Relaxed structures: Pm-3m Cu3Au(100) on Fm-3m TiC(100)

5 cells of Cu3Au(100) on 8 of TiC(100), with [02-1] along [001]; the film is strained by +3.9% and +3.9% in the plane and −5.5% along its normal. The learned potential PET-MAD placed the film on the substrate, for up to three pairs of terminations. DFT then relaxed up to 6 Å on each side of the interface, with the rest of the substrate held and the rest of the film rigid, and the same atoms of each slab alone.

The interface (20 Au, 48 C, 60 Cu and 48 Ti atoms), relaxed in r2SCAN+rVV10:
176
Lattice="6.1178 6.1178 0 -6.1178 6.1178 0 0 0 38.4" pbc="T T F"
C -0.001 0 6.591
C -3.06 3.059 6.591
C -0.001 3.059 6.591
C 3.058 3.059 6.591
C -3.06 6.118 6.591
C -0.001 6.118 6.591
C 3.058 6.118 6.591
C -0.001 9.177 6.591
Ti -1.531 1.53 6.692
Ti 1.528 1.53 6.692
Ti -4.59 4.589 6.692
Ti -1.531 4.589 6.692
Ti 1.528 4.589 6.692
Ti 4.587 4.589 6.692
Ti -1.531 7.648 6.692
Ti 1.528 7.648 6.692
Ti -0.001 0.002 8.781
C 1.528 1.529 8.764
Ti -3.06 3.061 8.781
Ti -0.001 3.061 8.781
Ti 3.058 3.061 8.781
C -1.531 4.588 8.764
C 1.528 4.588 8.764
C 4.587 4.588 8.764
Ti -3.06 6.12 8.781
Ti -0.001 6.12 8.781
Ti 3.058 6.12 8.781
C -1.531 7.647 8.764
C 1.528 7.647 8.764
C 4.587 7.647 8.764
Ti -0.001 9.178 8.781
C 1.528 10.706 8.764
C 0 -0.001 10.917
Ti -1.53 1.532 10.925
Ti 1.528 1.532 10.925
C -3.059 3.058 10.917
C 0 3.058 10.917
C 3.059 3.058 10.917
Ti -4.589 4.591 10.925
Ti -1.53 4.591 10.925
Ti 1.528 4.591 10.925
Ti 4.587 4.591 10.925
C -3.059 6.117 10.917
C 0 6.117 10.917
C 3.058 6.117 10.917
Ti -1.53 7.65 10.925
Ti 1.528 7.649 10.925
C 0 9.176 10.917
C 1.529 1.529 13.086
Ti -3.061 3.06 13.076
Ti -0.001 3.059 13.079
Ti 3.059 3.058 13.076
C -4.59 4.59 13.089
C -1.531 4.59 13.086
C 1.529 4.589 13.086
C 4.586 4.588 13.089
Ti -3.06 6.118 13.078
Ti 0.001 6.119 13.076
Ti 3.058 6.118 13.079
Ti 6.116 6.117 13.077
C -1.529 7.647 13.089
C 1.53 7.649 13.089
C 4.587 7.647 13.086
Ti -0.001 9.177 13.08
C -0.001 3.059 15.237
Ti -1.532 4.59 15.219
Ti 1.53 4.589 15.219
Ti 4.583 4.582 15.222
Ti -4.588 7.646 15.219
Ti -1.524 7.642 15.221
Ti 4.586 7.645 15.219
Ti 1.533 7.653 15.221
C -0.001 9.176 15.246
Ti 1.522 10.711 15.221
C -3.061 3.064 15.252
C -3.06 6.118 15.257
C 0.004 6.119 15.253
C 3.058 6.117 15.257
C 6.112 6.116 15.252
C -3.058 9.172 15.253
Ti -3.057 3.075 17.313
Ti -0.001 3.058 17.296
Ti -3.06 6.117 17.336
Ti 0.016 6.114 17.313
Ti 3.058 6.118 17.336
Ti 6.1 6.12 17.313
Ti -3.063 9.16 17.314
Ti 0 9.175 17.312
C -1.524 1.526 17.394
C 1.532 1.535 17.396
C -1.534 4.581 17.396
C 1.522 4.591 17.397
C -1.507 7.629 17.424
C 1.546 7.67 17.424
C -1.548 10.682 17.425
C 1.505 10.723 17.424
Cu -1.297 1.617 19.322
Cu 1.436 1.764 19.324
Cu -1.441 4.341 19.323
Cu 1.279 4.495 19.325
Cu -1.028 7.531 19.347
Cu 1.652 8.145 19.349
Cu -1.638 10.196 19.346
Cu 1.025 10.819 19.348
Cu -3.06 6.111 19.926
Cu 3.059 6.103 19.927
Au -0.004 3.05 21.122
Cu 0 9.169 21.122
Au -3.577 4.038 21.238
Au 5.13 5.593 21.241
Au 0.986 6.627 21.236
Au -2.54 8.178 21.243
Cu 2.438 4.309 21.464
Cu -1.265 5.493 21.467
Cu -4.855 6.727 21.466
Cu 3.671 7.903 21.466
Cu -3.06 6.108 23.031
Cu 3.056 6.106 23.03
Cu -0.668 7.409 23.036
Cu 1.756 8.499 23.035
Cu -1.76 9.837 23.035
Cu 0.668 10.925 23.035
Cu -0.589 1.25 23.075
Cu 1.798 2.464 23.075
Cu -1.803 3.635 23.074
Cu 0.584 4.851 23.074
Au -0.002 3.05 24.796
Au -3.672 4.273 24.796
Cu 2.445 4.273 24.796
Cu -1.225 5.497 24.796
Au 4.893 5.497 24.796
Cu -4.896 6.72 24.796
Au 1.222 6.72 24.796
Au -2.449 7.944 24.796
Cu 3.669 7.944 24.796
Cu -0.002 9.167 24.796
Cu -0.614 1.214 26.556
Cu 1.834 2.438 26.556
Cu -1.837 3.661 26.556
Cu 0.61 4.885 26.556
Cu -3.061 6.109 26.556
Cu 3.057 6.109 26.556
Cu -0.613 7.332 26.556
Cu 1.834 8.556 26.556
Cu -1.837 9.779 26.556
Cu 0.61 11.003 26.556
Au -0.002 3.05 28.295
Au -3.673 4.274 28.295
Cu 2.443 4.274 28.309
Cu -1.228 5.498 28.309
Au 4.892 5.497 28.295
Cu -4.899 6.721 28.309
Au 1.221 6.721 28.295
Au -2.449 7.944 28.295
Cu 3.666 7.945 28.309
Cu -0.004 9.169 28.309
Cu -0.62 1.216 30.064
Cu 1.835 2.444 30.065
Cu -1.836 3.667 30.065
Cu 0.603 4.886 30.064
Cu -3.067 6.11 30.064
Cu 3.058 6.115 30.065
Cu -0.612 7.338 30.065
Cu 1.827 8.557 30.064
Cu -1.844 9.781 30.064
Cu 0.611 11.009 30.065
Cu 2.442 4.278 31.672
Cu -1.229 5.501 31.672
Cu -4.899 6.725 31.672
Cu 3.666 7.949 31.672
Cu -0.005 9.172 31.672
Au -0.004 3.05 31.824
Au -3.675 4.273 31.824
Au 4.89 5.497 31.824
Au 1.219 6.72 31.824
Au -2.451 7.944 31.824

The strained slab of Pm-3m Cu3Au(100) alone (20 Au and 60 Cu atoms), relaxed in r2SCAN+rVV10:
80
Lattice="6.1178 6.1178 0 -6.1178 6.1178 0 0 0 25.6" pbc="T T F"
Cu -0.618 1.211 6.683
Cu 1.831 2.433 6.684
Cu -1.84 3.657 6.684
Cu 0.605 4.882 6.683
Cu -3.065 6.105 6.683
Cu 3.054 6.104 6.684
Cu -0.616 7.327 6.684
Cu 1.829 8.553 6.683
Cu -1.842 9.776 6.683
Cu 0.607 10.998 6.684
Au -0.003 3.046 8.376
Au -3.674 4.27 8.376
Cu 2.443 4.269 8.363
Cu -1.228 5.493 8.363
Au 4.891 5.494 8.376
Cu -4.899 6.717 8.363
Au 1.22 6.717 8.376
Au -2.45 7.941 8.376
Cu 3.666 7.94 8.363
Cu -0.004 9.164 8.363
Cu -0.616 1.211 10.141
Cu 1.833 2.434 10.142
Cu -1.838 3.658 10.142
Cu 0.608 4.882 10.141
Cu -3.063 6.106 10.141
Cu 3.056 6.105 10.142
Cu -0.614 7.329 10.142
Cu 1.831 8.553 10.141
Cu -1.839 9.776 10.141
Cu 0.609 10.999 10.142
Au -0.001 3.047 11.889
Au -3.672 4.27 11.889
Cu 2.446 4.27 11.889
Cu -1.225 5.494 11.889
Au 4.893 5.494 11.889
Cu -4.896 6.717 11.889
Au 1.222 6.717 11.889
Au -2.449 7.941 11.889
Cu 3.669 7.941 11.889
Cu -0.001 9.165 11.889
Cu -0.613 1.211 13.65
Cu 1.834 2.435 13.65
Cu -1.837 3.659 13.65
Cu 0.61 4.882 13.65
Cu -3.06 6.106 13.65
Cu 3.058 6.106 13.65
Cu -0.613 7.329 13.65
Cu 1.834 8.553 13.65
Cu -1.837 9.776 13.65
Cu 0.61 11 13.65
Au -0.002 3.047 15.388
Au -3.672 4.271 15.388
Cu 2.443 4.271 15.402
Cu -1.228 5.495 15.402
Au 4.892 5.494 15.388
Cu -4.899 6.719 15.402
Au 1.222 6.718 15.388
Au -2.449 7.941 15.388
Cu 3.666 7.942 15.402
Cu -0.004 9.166 15.402
Cu -0.62 1.213 17.157
Cu 1.835 2.441 17.158
Cu -1.836 3.664 17.158
Cu 0.604 4.884 17.157
Cu -3.067 6.107 17.157
Cu 3.059 6.112 17.158
Cu -0.612 7.335 17.158
Cu 1.827 8.554 17.157
Cu -1.844 9.778 17.157
Cu 0.612 11.006 17.158
Cu 2.442 4.275 18.765
Cu -1.228 5.499 18.765
Cu -4.899 6.722 18.765
Cu 3.666 7.946 18.765
Cu -0.005 9.169 18.765
Au -0.004 3.047 18.917
Au -3.675 4.27 18.917
Au 4.89 5.494 18.917
Au 1.22 6.717 18.917
Au -2.451 7.941 18.917

The interface (20 Au, 48 C, 60 Cu and 48 Ti atoms), relaxed in r2SCAN+rVV10:
176
Lattice="6.1178 6.1178 0 -6.1178 6.1178 0 0 0 38.4" pbc="T T F"
C -0.001 0 6.566
C -3.06 3.059 6.566
C -0.001 3.059 6.566
C 3.058 3.059 6.566
C -3.06 6.118 6.566
C -0.001 6.118 6.566
C 3.058 6.118 6.566
C -0.001 9.177 6.566
Ti -1.531 1.53 6.667
Ti 1.528 1.53 6.667
Ti -4.59 4.589 6.667
Ti -1.531 4.589 6.667
Ti 1.528 4.589 6.667
Ti 4.587 4.589 6.667
Ti -1.531 7.648 6.667
Ti 1.528 7.648 6.667
C 1.528 1.529 8.739
C -1.531 4.588 8.739
C 1.528 4.588 8.739
C 4.587 4.588 8.739
C -1.531 7.647 8.739
C 1.528 7.647 8.739
C 4.587 7.647 8.739
C 1.528 10.706 8.739
Ti -0.001 0.002 8.756
Ti -3.06 3.061 8.756
Ti -0.001 3.061 8.756
Ti 3.058 3.061 8.756
Ti -3.06 6.12 8.756
Ti -0.001 6.12 8.756
Ti 3.058 6.12 8.756
Ti -0.001 9.178 8.756
C 0 -0.001 10.892
Ti -1.53 1.532 10.9
Ti 1.528 1.532 10.9
C -3.059 3.058 10.892
C 0 3.058 10.892
C 3.059 3.058 10.892
Ti -4.589 4.591 10.9
Ti -1.53 4.591 10.9
Ti 1.528 4.591 10.9
Ti 4.587 4.591 10.9
C -3.059 6.117 10.892
C 0 6.117 10.892
C 3.058 6.117 10.892
Ti -1.53 7.65 10.9
Ti 1.528 7.649 10.9
C 0 9.176 10.892
Ti 0 0 13.049
Ti -3.059 3.06 13.049
Ti 3.058 3.06 13.049
Ti -3.06 6.119 13.05
Ti -0.001 6.119 13.049
C -1.531 1.53 13.066
C 1.53 1.532 13.063
Ti -0.001 3.06 13.052
C -4.591 4.591 13.063
C -1.532 4.588 13.063
C 1.529 4.59 13.066
C 4.587 4.59 13.066
Ti 3.058 6.119 13.052
C -1.529 7.647 13.063
C 1.529 7.648 13.066
Ti -0.001 9.178 13.051
C 0 0.002 15.223
Ti 1.533 1.533 15.192
C -3.06 3.06 15.223
C -0.001 3.06 15.218
C 3.059 3.059 15.223
Ti -4.593 4.593 15.192
Ti -1.535 4.586 15.191
Ti 1.524 4.595 15.191
Ti 4.582 4.585 15.191
C -3.06 6.119 15.228
C -0.002 6.118 15.223
C 3.058 6.118 15.241
Ti -1.527 7.644 15.191
Ti 4.592 7.642 15.191
Ti 1.534 7.652 15.191
C -0.001 9.177 15.218
Ti -3.058 3.066 17.277
Ti -0.001 3.06 17.282
Ti -6.112 6.116 17.278
Ti -3.06 6.118 17.31
Ti -0.008 6.121 17.278
Ti 3.058 6.118 17.326
Ti -3.062 9.17 17.278
Ti -0.001 9.177 17.282
C 1.55 1.557 17.402
C -1.553 4.562 17.402
C 1.517 4.602 17.381
C 4.574 4.578 17.38
C -1.504 7.626 17.402
C 4.598 7.635 17.38
C 1.542 7.659 17.381
C 1.502 10.729 17.402
Cu 1.57 2.021 19.367
Cu -1.579 4.1 19.367
Cu -1.04 7.604 19.368
Cu 1.04 10.752 19.367
Au -1.009 1.4 19.518
Au 0.999 4.722 19.52
Au 1.66 8.175 19.519
Au -1.66 10.184 19.519
Au -3.062 6.122 20.01
Cu 3.055 6.118 20.238
Cu -0.003 3.059 21.305
Cu -0.001 9.18 21.305
Cu -3.73 4.116 21.376
Cu -1.059 5.446 21.377
Cu -5.067 6.79 21.376
Cu -2.385 8.122 21.378
Cu 2.48 4.093 21.461
Cu 5.076 5.544 21.464
Cu 1.031 6.697 21.462
Cu 3.633 8.14 21.464
Au -3.062 6.12 23.089
Cu 3.055 6.119 23.095
Au -0.639 1.272 23.195
Cu 1.835 2.41 23.192
Cu -1.84 3.711 23.193
Au 0.634 4.848 23.193
Cu -0.653 7.34 23.194
Au 1.785 8.542 23.194
Au -1.791 9.815 23.194
Cu 0.648 11.016 23.192
Cu -0.003 3.061 24.916
Cu -3.673 4.284 24.916
Cu 2.444 4.284 24.916
Cu -1.226 5.508 24.916
Cu 4.892 5.508 24.916
Cu -4.897 6.731 24.916
Cu 1.221 6.731 24.916
Cu -2.45 7.955 24.916
Cu 3.668 7.955 24.916
Cu -0.003 9.178 24.916
Au -0.614 1.225 26.677
Cu 1.833 2.449 26.677
Cu -1.838 3.672 26.677
Au 0.609 4.896 26.677
Au -3.062 6.12 26.677
Cu 3.056 6.12 26.677
Cu -0.614 7.343 26.677
Au 1.833 8.567 26.677
Au -1.838 9.79 26.677
Cu 0.609 11.014 26.677
Cu -0.004 3.061 28.425
Cu -3.675 4.284 28.425
Cu 2.444 4.283 28.424
Cu -1.227 5.506 28.424
Cu 4.89 5.508 28.425
Cu -4.898 6.73 28.424
Cu 1.219 6.731 28.425
Cu -2.452 7.955 28.425
Cu 3.667 7.954 28.424
Cu -0.003 9.177 28.424
Au -0.616 1.225 30.19
Cu 1.83 2.448 30.203
Cu -1.841 3.672 30.203
Au 0.607 4.896 30.19
Au -3.063 6.12 30.19
Cu 3.054 6.119 30.203
Cu -0.617 7.342 30.203
Au 1.831 8.567 30.19
Au -1.84 9.79 30.19
Cu 0.607 11.013 30.203
Cu -0.006 3.06 31.884
Cu -3.676 4.284 31.884
Cu 2.442 4.285 31.883
Cu -1.229 5.508 31.883
Cu 4.889 5.507 31.884
Cu -4.899 6.732 31.883
Cu 1.218 6.731 31.884
Cu -2.453 7.954 31.884
Cu 3.666 7.955 31.883
Cu -0.005 9.179 31.883

The strained slab of Pm-3m Cu3Au(100) alone (20 Au and 60 Cu atoms), relaxed in r2SCAN+rVV10:
80
Lattice="6.1178 6.1178 0 -6.1178 6.1178 0 0 0 25.6" pbc="T T F"
Au -0.617 1.227 6.686
Au 0.607 4.898 6.686
Au -3.064 6.121 6.686
Au 1.83 8.569 6.686
Au -1.841 9.792 6.686
Cu 1.83 2.451 6.821
Cu -1.841 3.674 6.821
Cu 3.053 6.122 6.821
Cu -0.617 7.345 6.821
Cu 0.606 11.016 6.821
Cu -0.006 3.063 8.437
Cu -3.676 4.286 8.437
Cu 2.442 4.286 8.437
Cu -1.229 5.51 8.437
Cu 4.888 5.51 8.437
Cu -4.899 6.733 8.437
Cu 1.218 6.733 8.437
Cu -2.453 7.957 8.437
Cu 3.666 7.957 8.437
Cu -0.005 9.18 8.437
Au -0.617 1.227 10.223
Cu 1.83 2.451 10.185
Cu -1.84 3.674 10.185
Au 0.607 4.898 10.223
Au -3.064 6.121 10.223
Cu 3.054 6.121 10.185
Cu -0.617 7.345 10.185
Au 1.83 8.568 10.223
Au -1.84 9.792 10.223
Cu 0.607 11.015 10.185
Cu -0.005 3.062 11.949
Cu -3.675 4.286 11.949
Cu 2.442 4.286 11.949
Cu -1.228 5.509 11.949
Cu 4.89 5.509 11.949
Cu -4.899 6.733 11.949
Cu 1.219 6.733 11.949
Cu -2.452 7.957 11.949
Cu 3.666 7.957 11.949
Cu -0.005 9.18 11.949
Au -0.616 1.227 13.71
Cu 1.831 2.45 13.71
Cu -1.84 3.674 13.71
Au 0.607 4.898 13.71
Au -3.063 6.121 13.71
Cu 3.054 6.121 13.71
Cu -0.616 7.345 13.71
Au 1.831 8.568 13.71
Au -1.84 9.792 13.71
Cu 0.607 11.015 13.71
Cu -0.006 3.062 15.459
Cu -3.677 4.286 15.459
Cu 2.442 4.285 15.458
Cu -1.229 5.508 15.458
Cu 4.888 5.51 15.459
Cu -4.899 6.732 15.458
Cu 1.217 6.733 15.459
Cu -2.454 7.957 15.459
Cu 3.665 7.955 15.458
Cu -0.005 9.179 15.458
Au -0.618 1.227 17.224
Cu 1.828 2.45 17.236
Cu -1.842 3.673 17.236
Au 0.606 4.898 17.224
Au -3.065 6.121 17.224
Cu 3.052 6.12 17.236
Cu -0.619 7.344 17.236
Au 1.829 8.568 17.224
Au -1.842 9.792 17.224
Cu 0.605 11.015 17.236
Cu -0.007 3.062 18.917
Cu -3.678 4.285 18.917
Cu 2.44 4.286 18.916
Cu -1.23 5.51 18.916
Cu 4.887 5.509 18.917
Cu -4.901 6.733 18.916
Cu 1.216 6.732 18.917
Cu -2.455 7.956 18.917
Cu 3.664 7.957 18.916
Cu -0.007 9.181 18.916
